Relaxed crystal structures

Na4Al3Si3O12(OCN) (Ccc2), relaxed in r2SCAN:
{"group": "Ccc2", "cell": {"a": 12.533, "b": 12.535, "c": 9.152}, "sites": [["Na", "8d", 0.0662, 0.2499, 0], ["Na", "8d", 0.2499, 0.061, 0.3996], ["Al", "4a", 0, 0, 0.4467], ["Al", "8d", 0.1236, 0.3755, 0.6973], ["Si", "4b", 0, 0.5, 0.447], ["Si", "8d", 0.1235, 0.1241, 0.6971], ["C", "4c", 0.25, 0.25, 0.2103], ["O", "4c", 0.25, 0.25, 0.3434], ["O", "8d", 0.0415, 0.4013, 0.5468], ["O", "8d", 0.0461, 0.1031, 0.5573], ["O", "8d", 0.0987, 0.459, 0.8467], ["O", "8d", 0.0999, 0.2448, 0.7519], ["O", "8d", 0.1033, 0.0451, 0.8353], ["O", "8d", 0.245, 0.1034, 0.6435], ["N", "4c", 0.25, 0.25, 0.0805]]}
